Relaxed structures: Au(111) on YF3(001) (β-YF3 structure)

The metal film is strained to fit the substrate, and the learned potential PET-MAD placed it. DFT then relaxed the substrate's upper half and the film's two nearest planes, with the rest of the film rigid.

The substrate's slab alone (48 F and 16 Y atoms), relaxed in r2SCAN+rVV10:
64
Lattice="6.3644 6.8384 0 -6.3644 6.8384 0 0 0 28.865" pbc="T T F"
F 2.521 3.185 5.501
F -3.842 7.071 5.5
F 2.522 7.071 5.5
F 2.521 10.023 5.501
F 0.271 5.128 6.167
F 0.271 11.967 6.167
Y -2.383 8.547 6.3
Y 3.981 8.547 6.3
Y -3.988 5.128 6.665
Y 2.376 5.128 6.665
F -0.283 1.709 6.825
F -0.283 8.548 6.825
F -2.026 3.858 6.897
F -2.026 6.398 6.897
F 4.338 6.398 6.897
F -2.026 10.697 6.897
F 1.156 3.779 8.04
F -5.208 6.478 8.039
F 1.156 6.478 8.039
F 1.156 10.618 8.04
Y -0.738 5.129 8.245
F -3.347 8.548 8.199
F 3.018 8.548 8.199
Y -0.738 11.967 8.245
Y 0.832 1.71 8.853
Y 0.832 8.548 8.853
F -3.043 5.129 8.955
F 3.321 5.129 8.955
F -1.056 2.987 9.094
F -1.056 7.271 9.094
F 5.308 7.271 9.094
F -1.056 9.825 9.094
F 2.146 2.99 10.251
F -4.218 7.268 10.251
F 2.146 7.268 10.251
F 2.146 9.828 10.251
F 0.238 5.129 10.382
F 0.238 11.967 10.382
Y -2.376 8.548 10.508
Y 3.988 8.548 10.508
F -0.163 1.709 11.141
Y -3.9 5.129 11.101
Y 2.464 5.129 11.101
F -0.163 8.548 11.141
F -1.998 3.786 11.297
F -1.998 6.471 11.297
F 4.366 6.471 11.297
F -1.998 10.625 11.297
F 1.178 3.856 12.462
F -5.187 6.401 12.461
F 1.178 6.401 12.461
F -3.46 8.548 12.525
F 2.905 8.548 12.525
F 1.178 10.695 12.462
Y -0.783 5.128 12.679
Y -0.783 11.967 12.679
Y 0.797 1.709 13.042
Y 0.797 8.548 13.042
F -2.886 5.129 13.181
F 3.479 5.129 13.181
F -0.657 3.185 13.842
F -0.657 7.071 13.842
F 5.708 7.071 13.842
F -0.657 10.024 13.842

The strained film alone (48 Au atoms), relaxed in r2SCAN+rVV10:
48
Lattice="6.3644 6.8384 0 -6.3644 6.8384 0 0 0 28.865" pbc="T T F"
Au 0.802 1.833 16.076
Au -1.85 2.403 16.076
Au 2.923 4.112 16.076
Au 0.271 4.682 16.076
Au -2.381 5.252 16.076
Au -5.032 5.822 16.076
Au 5.045 6.392 16.076
Au 2.393 6.961 16.076
Au -0.259 7.531 16.076
Au -2.911 8.101 16.076
Au 1.862 9.811 16.076
Au -0.789 10.381 16.076
Au 0.209 0.277 18.434
Au 2.33 2.556 18.434
Au -0.322 3.126 18.434
Au -2.974 3.696 18.434
Au 4.452 4.836 18.434
Au 1.8 5.406 18.434
Au -0.852 5.975 18.434
Au -3.504 6.545 18.434
Au 3.921 7.685 18.434
Au 1.269 8.255 18.434
Au -1.382 8.825 18.434
Au 0.739 11.104 18.434
Au -0.9 1.564 20.757
Au 1.221 3.843 20.757
Au -1.431 4.413 20.757
Au -4.082 4.983 20.757
Au 3.343 6.123 20.757
Au 0.691 6.693 20.757
Au -1.961 7.263 20.757
Au -4.613 7.832 20.757
Au 2.812 8.972 20.757
Au 0.16 9.542 20.757
Au -2.491 10.112 20.757
Au -0.37 12.391 20.757
Au 0.691 2.134 23.124
Au -1.961 2.704 23.124
Au 2.812 4.413 23.124
Au 0.161 4.983 23.124
Au -2.491 5.553 23.124
Au -5.143 6.123 23.124
Au 4.934 6.693 23.124
Au 2.282 7.263 23.124
Au -0.37 7.832 23.124
Au -3.022 8.402 23.124
Au 1.752 10.112 23.124
Au -0.9 10.682 23.124
